Relaxed surfaces of BaCa2Ru2O7 (P42/mnm)

Miller indices refer to the conventional cell with roughly a = 5.6 Å, c = 19.5 Å. A slab's termination, or an adsorbate's site, needn't be the most stable one. Unless it was free, the lattice is the bulk crystal's, which may come from another functional.

A (001) slab (4 Ba, 8 Ca, 28 O and 8 Ru atoms, net moment 16.1 μB), relaxed in r2SCAN+rVV10:
48
Lattice="5.5827 0 0 0 5.5827 0 0 0 33.4654" pbc="T T F"
O 4.451 1.132 7.893
O 1.132 4.451 7.893
Ca 1.233 1.233 8.268
Ca 4.35 4.35 8.268
O 2.791 2.791 9.388
O 2.791 0 9.735
O 0 2.791 9.735
Ru 4.173 1.41 9.785
Ru 1.41 4.173 9.785
O 0 0 10.041
O 4.042 1.541 11.828
O 1.541 4.042 11.828
Ba 1.382 1.382 11.865
Ba 4.201 4.201 11.865
O 0 0 13.66
O 2.791 0 13.93
Ru 4.177 1.406 13.88
O 0 2.791 13.93
Ru 1.406 4.177 13.88
O 2.791 2.791 14.212
Ca 1.268 1.268 15.496
Ca 4.315 4.315 15.496
O 4.421 1.161 15.81
O 1.161 4.421 15.81
O 1.63 1.63 17.655
O 3.953 3.953 17.655
Ca 4.059 1.524 17.969
Ca 1.524 4.059 17.969
O 0 0 19.253
O 2.791 0 19.535
O 0 2.791 19.535
Ru 1.385 1.385 19.585
Ru 4.197 4.197 19.585
O 2.791 2.791 19.806
O 1.251 1.251 21.638
Ba 4.173 1.41 21.601
Ba 1.41 4.173 21.601
O 4.332 4.332 21.638
O 2.791 2.791 23.424
O 2.791 0 23.731
Ru 1.382 1.382 23.681
O 0 2.791 23.731
Ru 4.201 4.201 23.681
O 0 0 24.078
Ca 4.024 1.559 25.197
Ca 1.559 4.024 25.197
O 1.659 1.659 25.572
O 3.923 3.923 25.572

A (110) slab (12 Ba, 24 Ca, 84 O and 24 Ru atoms, net moment 64 μB), relaxed in r2SCAN+rVV10 with the first 48 atoms held:
144
Lattice="7.8951 0 0 0 19.5134 0 0 0 25.997" pbc="T T F"
O 3.948 5.802 11.848
O 3.948 13.711 11.848
Ca 0 3.638 12.001
O 0 9.757 11.985
Ca 0 15.875 12.001
Ba 0 0 12.161
Ba 3.948 0 12.191
O 1.974 2.087 12.176
O 5.921 2.087 12.176
Ru 0 7.727 12.164
O 1.974 7.669 12.176
Ru 3.948 7.727 12.187
O 5.921 7.669 12.176
Ru 0 11.786 12.164
O 1.974 11.844 12.176
Ru 3.948 11.786 12.187
O 5.921 11.844 12.176
O 1.974 17.426 12.176
O 5.921 17.426 12.176
Ca 3.948 3.638 12.351
O 3.948 9.757 12.366
Ca 3.948 15.875 12.351
O 0 5.802 12.504
O 0 13.711 12.504
O 1.783 0 14.149
O 6.112 0 14.149
O 3.948 1.81 14.149
Ru 1.962 2.03 14.149
Ru 5.933 2.03 14.149
O 0 2.373 14.149
O 2.302 3.954 14.149
O 5.593 3.954 14.149
Ca 1.799 6.119 14.149
Ca 6.096 6.119 14.149
O 3.948 7.384 14.149
O 0 7.946 14.149
Ba 1.959 9.757 14.149
Ba 5.936 9.757 14.149
O 0 11.567 14.149
O 3.948 12.13 14.149
Ca 1.799 13.395 14.149
Ca 6.096 13.395 14.149
O 2.302 15.559 14.149
O 5.593 15.559 14.149
O 0 17.14 14.149
Ru 1.962 17.484 14.149
Ru 5.933 17.484 14.149
O 3.948 17.703 14.149
O 3.948 9.757 8.032
Ru 0 7.722 8.084
Ru 3.948 7.76 8.099
Ru 0 11.792 8.084
Ru 3.948 11.754 8.099
Ba 0 0 8.216
Ba 3.948 0 8.183
O 2.045 2.109 8.151
O 5.85 2.109 8.151
O 0 5.856 8.173
O 1.983 7.735 8.161
O 5.912 7.735 8.161
O 0 9.757 8.218
O 1.983 11.778 8.161
O 5.912 11.778 8.161
O 0 13.657 8.173
O 2.045 17.405 8.151
O 5.85 17.405 8.151
Ca 0 3.687 8.533
Ca 3.948 3.653 8.474
O 3.948 5.859 8.501
O 3.948 13.654 8.501
Ca 0 15.826 8.533
Ca 3.948 15.86 8.474
Ba 1.958 9.757 10.039
Ba 5.937 9.757 10.039
O 2.157 0 10.097
O 5.739 0 10.097
O 0 1.816 10.101
Ru 1.986 2.017 10.146
Ru 5.91 2.017 10.146
Ca 2.102 6.201 10.096
Ca 5.793 6.201 10.096
Ca 2.102 13.312 10.096
Ca 5.793 13.312 10.096
Ru 1.986 17.496 10.146
Ru 5.91 17.496 10.146
O 0 17.697 10.101
O 1.714 3.97 10.151
O 6.181 3.97 10.151
O 1.714 15.543 10.151
O 6.181 15.543 10.151
O 3.948 2.285 10.28
O 0 7.533 10.27
O 3.948 7.928 10.265
O 3.948 11.586 10.265
O 0 11.981 10.27
O 3.948 17.229 10.28
O 0 5.779 15.974
O 0 13.734 15.974
O 1.952 2.006 16.061
O 5.943 2.006 16.061
Ca 3.948 3.563 16.098
O 1.974 7.713 16.119
O 5.922 7.713 16.119
O 3.948 9.757 16.053
O 1.974 11.8 16.119
O 5.922 11.8 16.119
Ca 3.948 15.951 16.098
O 1.952 17.507 16.061
O 5.943 17.507 16.061
Ru 3.948 7.719 16.161
Ru 0 7.759 16.178
Ru 0 11.754 16.178
Ru 3.948 11.795 16.161
Ba 0 0 16.311
Ba 3.948 0 16.279
Ca 0 3.533 16.361
O 3.948 5.782 16.427
O 0 9.757 16.365
O 3.948 13.731 16.427
Ca 0 15.98 16.361
Ca 1.989 6.075 17.788
Ca 5.906 6.075 17.788
Ca 1.989 13.439 17.788
Ca 5.906 13.439 17.788
O 1.861 3.891 17.944
O 6.034 3.891 17.944
O 1.861 15.623 17.944
O 6.034 15.623 17.944
O 3.948 2.127 18.141
O 0 7.515 18.145
Ba 2.021 9.757 18.08
Ba 5.874 9.757 18.08
O 0 11.999 18.145
O 3.948 17.387 18.141
O 2.059 0 18.207
O 5.836 0 18.207
O 0 1.919 18.223
Ru 1.978 2.014 18.241
Ru 5.917 2.014 18.241
O 3.948 7.816 18.166
O 3.948 11.697 18.166
Ru 1.978 17.5 18.241
Ru 5.917 17.5 18.241
O 0 17.595 18.223

A (111) slab (12 Ba, 24 Ca, 84 O and 24 Ru atoms, net moment 64 μB), relaxed in r2SCAN+rVV10 with the first 52 atoms held:
144
Lattice="7.8951 0 0 3.9476 19.9087 0 0 0 27.4075" pbc="T T F"
Ba 1.989 7.998 11.769
Ba 5.906 7.998 11.769
Ba 7.895 17.949 11.784
Ba 3.948 17.955 11.754
O 3.948 9.772 12.128
O 1.974 0.089 12.183
O 5.921 0.089 12.183
O 7.895 10.323 12.24
Ca 7.895 1.644 12.319
Ca 5.746 11.563 12.491
Ca 10.044 11.563 12.491
O 3.948 3.795 12.598
Ca 3.948 1.574 12.662
O 6.249 13.685 12.92
O 9.541 13.685 12.92
O 7.895 3.665 13.241
O 3.948 15.235 13.233
O 1.974 5.56 13.29
Ru 3.948 5.614 13.313
O 5.921 5.56 13.29
Ru 7.895 5.619 13.29
Ru 5.91 15.571 13.301
Ru 9.881 15.571 13.301
O 7.895 15.786 13.345
O 7.895 7.644 13.517
O 5.731 17.56 13.704
O 10.06 17.56 13.704
O 3.948 7.568 13.891
Ru 3.948 9.593 14.118
Ru 7.895 9.598 14.095
O 1.974 9.652 14.118
O 5.921 9.652 14.118
O 7.895 19.335 14.063
Ru 5.91 19.55 14.106
Ru 9.881 19.55 14.106
O 3.948 11.547 14.166
O 3.948 19.886 14.174
O 2.302 1.528 14.488
O 5.593 1.528 14.488
Ca 7.895 13.638 14.745
O 7.895 11.417 14.809
Ca 1.799 3.649 14.917
Ca 6.096 3.649 14.917
Ca 3.948 13.569 15.089
O 3.948 4.889 15.168
O 5.921 15.123 15.224
O 9.869 15.123 15.224
O 7.895 5.441 15.279
Ba 1.959 7.215 15.638
Ba 5.936 7.215 15.638
Ba 7.895 17.172 15.624
Ba 3.948 17.166 15.653
Ba 5.984 8.907 8.004
Ba 3.937 18.894 7.99
O 5.993 1.055 8.347
O 7.771 10.846 8.317
O 1.902 1.062 8.35
O 4.033 11.065 8.401
Ca 3.954 2.262 8.739
O 7.888 4.587 8.934
Ca 9.787 12.245 8.855
Ca 7.893 2.41 9.014
Ca 5.95 12.348 9.027
O 5.921 6.52 9.237
O 5.76 14.509 9.208
O 10.005 14.457 9.199
O 3.963 4.458 9.316
Ru 3.926 6.401 9.34
Ru 7.924 6.383 9.347
Ru 9.832 16.353 9.345
O 3.941 16.594 9.252
Ru 5.949 16.383 9.353
O 1.981 6.397 9.493
O 7.892 16.227 9.481
O 3.978 8.394 9.56
O 6 18.378 9.674
O 9.787 18.362 9.67
O 7.846 8.389 9.857
O 7.893 0.268 10.205
Ru 5.893 0.449 10.187
Ru 1.999 0.457 10.187
Ru 3.925 10.36 10.174
Ru 7.917 10.401 10.205
O 5.923 10.368 10.299
O 9.865 10.469 10.318
O 3.946 0.696 10.363
O 7.89 12.355 10.417
O 1.696 2.343 10.701
O 6.192 2.341 10.695
Ca 3.931 14.499 10.84
O 4.003 12.244 10.857
Ca 2.138 4.49 11.024
Ca 5.759 4.497 11.003
Ca 7.912 14.419 11.159
O 7.845 5.795 11.381
O 5.861 16.006 11.431
O 9.927 15.997 11.426
O 3.984 6.201 11.456
O 7.859 9.011 15.952
O 3.998 9.417 16.026
O 5.863 19.124 15.982
O 9.929 19.115 15.977
Ca 3.93 0.794 16.249
Ca 6.083 10.715 16.405
Ca 9.705 10.723 16.384
Ca 7.912 0.713 16.567
O 7.84 2.968 16.551
O 5.651 12.871 16.713
O 10.147 12.869 16.706
O 3.953 2.857 16.99
O 7.897 14.516 17.045
O 1.978 4.744 17.089
O 5.92 4.844 17.108
Ru 3.926 4.812 17.203
Ru 7.917 4.853 17.234
Ru 5.95 14.763 17.22
Ru 9.844 14.756 17.22
O 3.949 14.944 17.203
O 3.996 6.823 17.55
O 9.79 16.743 17.733
O 6.003 16.759 17.737
O 7.864 6.818 17.848
O 1.966 8.815 17.915
O 7.898 18.894 17.926
Ru 3.918 8.829 18.061
Ru 7.916 8.811 18.068
O 7.88 10.754 18.091
Ru 9.842 18.738 18.054
Ru 5.958 18.768 18.063
O 6.083 0.703 18.2
O 1.838 0.756 18.208
O 5.922 8.693 18.17
O 3.954 18.527 18.155
Ca 5.893 2.864 18.38
Ca 3.95 12.802 18.393
O 3.954 10.626 18.474
Ca 2.055 2.967 18.553
Ca 7.889 12.951 18.669
O 7.81 4.148 19.007
O 4.072 4.366 19.091
O 5.849 14.157 19.061
O 9.941 14.15 19.057
Ba 5.858 6.305 19.404
Ba 3.958 16.227 19.417

A (103) slab (12 Ba, 24 Ca, 84 O and 24 Ru atoms, net moment 48 μB), relaxed in r2SCAN+rVV10:
144
Lattice="5.5827 0 0 0 25.7152 0 0 0 27.9958" pbc="T T F"
O 0.041 5.507 8.357
Ba 1.478 7.94 8.352
O 2.75 18.364 8.357
Ba 1.314 20.798 8.352
O 1.709 3.225 8.508
O 2.808 5.688 8.45
O 2.833 10.48 8.531
O 1.083 16.083 8.508
O 5.567 18.546 8.45
O 5.542 23.338 8.531
O 5.347 10.845 8.584
Ru 1.395 11.609 8.623
O 3.027 23.702 8.584
Ru 1.397 24.467 8.623
Ca 4.088 3.744 8.651
Ca 4.286 16.601 8.651
O 4.414 8.328 8.771
O 3.96 21.186 8.771
O 0.915 0.448 8.914
O 1.877 13.306 8.914
Ca 4.073 12.731 9.314
Ca 4.301 25.589 9.314
Ru 1.427 4.845 9.366
Ru 1.364 17.703 9.366
Ru 4.183 9.78 9.869
Ru 4.191 22.638 9.869
O 3.914 1.786 10.198
O 4.46 14.643 10.198
Ca 1.52 1.999 10.527
Ca 1.271 14.856 10.527
O 0.029 3.9 10.576
O 1.289 6.574 10.604
O 2.762 16.757 10.576
O 1.502 19.432 10.604
O 2.857 4.169 10.728
Ba 4.22 6.484 10.666
O 5.517 17.027 10.728
Ba 4.154 19.342 10.666
O 2.853 8.88 11.047
O 5.521 21.737 11.047
O 3.904 11.425 11.095
O 4.47 24.283 11.095
O 0.022 9.151 11.229
O 2.77 22.009 11.229
Ca 1.606 10.848 11.482
Ca 1.185 23.706 11.482
Ru 4.204 3.087 11.675
Ru 4.17 15.944 11.675
Ru 1.412 7.987 12.042
Ru 1.379 20.845 12.042
O 5.565 1.868 12.474
O 2.809 14.725 12.474
O 2.775 2.157 12.68
O 1.144 12.549 12.736
O 0.017 15.014 12.68
O 1.647 25.407 12.736
Ba 1.42 4.698 12.877
Ca 4.338 12.822 12.875
Ba 1.371 17.555 12.877
Ca 4.036 25.68 12.875
O 2.808 6.955 12.987
O 5.566 19.812 12.987
O 4.356 4.521 13.053
O 4.018 17.379 13.053
O 0.021 7.172 13.187
Ca 4.117 9.15 13.171
O 2.77 20.03 13.187
Ca 4.257 22.008 13.171
O 1.672 9.44 13.46
O 1.119 22.297 13.46
Ru 1.376 1.326 13.789
Ru 1.415 14.184 13.789
Ru 4.207 6.209 14.207
Ru 4.167 19.067 14.207
O 4.464 10.953 14.536
O 3.91 23.811 14.536
O 5.562 0.363 14.809
Ca 1.326 11.243 14.824
O 2.812 13.221 14.809
Ca 1.466 24.1 14.824
O 1.226 3.014 14.942
O 1.565 15.872 14.942
O 2.774 0.581 15.009
O 0.017 13.438 15.009
Ba 4.163 2.838 15.119
Ca 1.546 7.571 15.121
Ba 4.212 15.695 15.119
Ca 1.245 20.428 15.121
O 2.808 5.379 15.316
O 3.935 7.844 15.26
O 5.566 18.236 15.316
O 4.439 20.701 15.26
O 0.018 5.668 15.522
O 2.773 18.525 15.522
Ru 4.204 12.406 15.954
Ru 4.171 25.263 15.954
Ru 1.379 4.449 16.321
Ru 1.413 17.306 16.321
Ca 4.398 9.545 16.514
Ca 3.976 22.403 16.514
O 2.813 11.242 16.767
O 5.561 24.099 16.767
O 1.113 8.968 16.901
O 0.062 11.513 16.949
O 1.678 21.826 16.901
O 2.729 24.371 16.949
Ba 1.363 1.051 17.33
O 2.726 3.366 17.268
Ba 1.428 13.909 17.33
O 0.065 16.224 17.268
O 4.293 0.961 17.392
O 5.554 3.636 17.42
O 4.081 13.819 17.392
O 2.82 16.493 17.42
Ca 4.062 5.537 17.469
Ca 4.312 18.394 17.469
O 1.669 5.75 17.798
O 1.122 18.607 17.798
Ru 1.391 10.613 18.127
Ru 1.4 23.47 18.127
Ru 4.156 2.69 18.63
Ru 4.219 15.548 18.63
Ca 1.282 7.662 18.682
Ca 1.51 20.519 18.682
O 4.668 7.087 19.082
O 3.706 19.945 19.082
O 1.622 12.065 19.224
O 1.169 24.922 19.224
Ca 1.495 3.792 19.345
Ca 1.296 16.649 19.345
Ru 4.186 8.784 19.372
O 2.555 9.548 19.412
Ru 4.188 21.642 19.372
O 0.236 22.406 19.412
O 2.775 1.847 19.545
O 3.874 4.31 19.488
O 0.041 9.913 19.465
O 0.016 14.705 19.545
O 4.5 17.167 19.488
O 2.75 22.77 19.465
O 5.541 2.029 19.639
Ba 4.269 12.453 19.644
O 2.833 14.886 19.639
Ba 4.105 25.31 19.644

A (001) slab (4 Ba, 8 Ca, 28 O and 8 Ru atoms, net moment 15.9 μB), relaxed in RPBE:
48
Lattice="5.7017 0 0 0 5.7017 0 0 0 33.7747" pbc="T T F"
O 1.715 1.715 7.896
O 3.987 3.987 7.896
Ca 4.089 1.613 8.286
Ca 1.613 4.089 8.286
O 0 0 9.354
O 2.851 0 9.755
Ru 1.406 1.406 9.804
O 0 2.851 9.755
Ru 4.296 4.296 9.804
O 2.851 2.851 10.106
O 1.249 1.249 11.895
Ba 4.258 1.443 11.936
Ba 1.443 4.258 11.936
O 4.453 4.453 11.895
O 2.851 2.851 13.724
O 2.851 0 14.042
Ru 1.411 1.411 13.988
O 0 2.851 14.042
Ru 4.291 4.291 13.988
O 0 0 14.366
Ca 4.126 1.576 15.636
Ca 1.576 4.126 15.636
O 1.685 1.685 15.943
O 4.017 4.017 15.943
O 4.536 1.166 17.832
O 1.166 4.536 17.832
Ca 1.275 1.275 18.139
Ca 4.427 4.427 18.139
O 2.851 2.851 19.408
O 2.851 0 19.732
O 0 2.851 19.732
Ru 4.262 1.44 19.787
Ru 1.44 4.262 19.787
O 0 0 20.05
Ba 1.408 1.408 21.839
Ba 4.294 4.294 21.839
O 4.1 1.602 21.88
O 1.602 4.1 21.88
O 0 0 23.669
O 2.851 0 24.02
Ru 4.256 1.445 23.97
O 0 2.851 24.02
Ru 1.445 4.256 23.97
O 2.851 2.851 24.421
Ca 1.238 1.238 25.489
Ca 4.464 4.464 25.489
O 4.566 1.136 25.879
O 1.136 4.566 25.879

A (001) slab with H added as an adsorbate (4 Ba, 8 Ca, 1 H, 28 O and 8 Ru atoms, net moment 14.9 μB), relaxed in RPBE with the first 38 atoms held:
49
Lattice="5.7017 0 0 0 5.7017 0 0 0 33.7747" pbc="T T F"
O 1.715 1.715 6.646
O 3.987 3.987 6.646
Ca 4.089 1.613 7.036
Ca 1.613 4.089 7.036
O 0 0 8.104
O 2.851 0 8.505
O 0 2.851 8.505
Ru 1.406 1.406 8.554
Ru 4.296 4.296 8.554
O 2.851 2.851 8.856
O 1.249 1.249 10.645
O 4.453 4.453 10.645
Ba 4.258 1.443 10.686
Ba 1.443 4.258 10.686
O 2.851 2.851 12.474
Ru 1.411 1.411 12.738
Ru 4.291 4.291 12.738
O 2.851 0 12.792
O 0 2.851 12.792
O 0 0 13.116
Ca 4.126 1.576 14.386
Ca 1.576 4.126 14.386
O 1.685 1.685 14.693
O 4.017 4.017 14.693
O 4.536 1.166 16.582
O 1.166 4.536 16.582
Ca 1.275 1.275 16.889
Ca 4.427 4.427 16.889
O 2.851 2.851 18.158
O 2.851 0 18.482
Ru 4.262 1.44 18.537
O 0 2.851 18.482
Ru 1.44 4.262 18.537
O 0 0 18.8
Ba 1.408 1.408 20.589
O 4.1 1.602 20.63
O 1.602 4.1 20.63
Ba 4.294 4.294 20.589
O 5.689 0.013 22.457
Ru 4.227 1.475 22.658
Ru 1.452 4.25 22.729
O 2.857 0.007 22.822
O 5.694 2.845 22.822
O 2.854 2.848 23.309
Ca 1.238 1.219 24.165
Ca 4.483 4.464 24.165
O 1.12 4.581 24.655
O 4.585 1.116 24.831
H 4.021 1.681 25.382

A (001) slab with OH added as an adsorbate (4 Ba, 8 Ca, 1 H, 29 O and 8 Ru atoms, net moment 16.7 μB), relaxed in RPBE with the first 38 atoms held:
50
Lattice="5.7017 0 0 0 5.7017 0 0 0 33.7747" pbc="T T F"
O 1.715 1.715 6.646
O 3.987 3.987 6.646
Ca 4.089 1.613 7.036
Ca 1.613 4.089 7.036
O 0 0 8.104
O 2.851 0 8.505
O 0 2.851 8.505
Ru 1.406 1.406 8.554
Ru 4.296 4.296 8.554
O 2.851 2.851 8.856
O 1.249 1.249 10.645
O 4.453 4.453 10.645
Ba 4.258 1.443 10.686
Ba 1.443 4.258 10.686
O 2.851 2.851 12.474
Ru 1.411 1.411 12.738
Ru 4.291 4.291 12.738
O 2.851 0 12.792
O 0 2.851 12.792
O 0 0 13.116
Ca 4.126 1.576 14.386
Ca 1.576 4.126 14.386
O 1.685 1.685 14.693
O 4.017 4.017 14.693
O 4.536 1.166 16.582
O 1.166 4.536 16.582
Ca 1.275 1.275 16.889
Ca 4.427 4.427 16.889
O 2.851 2.851 18.158
O 2.851 0 18.482
Ru 4.262 1.44 18.537
O 0 2.851 18.482
Ru 1.44 4.262 18.537
O 0 0 18.8
Ba 1.408 1.408 20.589
O 4.1 1.602 20.63
O 1.602 4.1 20.63
Ba 4.294 4.294 20.589
O 0.166 2.727 22.437
O 5.555 5.598 22.426
Ru 4.339 1.526 22.739
Ru 1.351 4.292 22.773
O 2.677 0.217 22.968
O 3.021 3.071 23.16
O 4.792 1.382 24.555
Ca 1.484 1.597 24.564
O 0.903 4.173 24.58
Ca 4.084 4.827 24.653
O 2.653 0.294 26.076
H 2.102 5.491 26.695

A (001) slab (4 Ba, 8 Ca, 28 O and 8 Ru atoms, net moment 15.9 μB), relaxed in RPBE with the first 38 atoms held:
48
Lattice="5.7017 0 0 0 5.7017 0 0 0 33.7747" pbc="T T F"
O 1.715 1.715 6.646
O 3.987 3.987 6.646
Ca 4.089 1.613 7.036
Ca 1.613 4.089 7.036
O 0 0 8.104
O 2.851 0 8.505
O 0 2.851 8.505
Ru 1.406 1.406 8.554
Ru 4.296 4.296 8.554
O 2.851 2.851 8.856
O 1.249 1.249 10.645
O 4.453 4.453 10.645
Ba 4.258 1.443 10.686
Ba 1.443 4.258 10.686
O 2.851 2.851 12.474
Ru 1.411 1.411 12.738
Ru 4.291 4.291 12.738
O 2.851 0 12.792
O 0 2.851 12.792
O 0 0 13.116
Ca 4.126 1.576 14.386
Ca 1.576 4.126 14.386
O 1.685 1.685 14.693
O 4.017 4.017 14.693
O 4.536 1.166 16.582
O 1.166 4.536 16.582
Ca 1.275 1.275 16.889
Ca 4.427 4.427 16.889
O 2.851 2.851 18.158
O 2.851 0 18.482
Ru 4.262 1.44 18.537
O 0 2.851 18.482
Ru 1.44 4.262 18.537
O 0 0 18.8
Ba 1.408 1.408 20.589
O 4.1 1.602 20.63
O 1.602 4.1 20.63
Ba 4.294 4.294 20.589
O 5.52 5.549 22.484
O 0.208 2.685 22.582
Ru 4.282 1.492 22.723
Ru 1.435 4.306 22.728
O 2.645 0.25 22.953
O 3.064 3.089 23.098
Ca 1.287 1.678 24.326
Ca 4.453 4.607 24.322
O 4.642 1.276 24.647
O 1.082 4.245 24.648
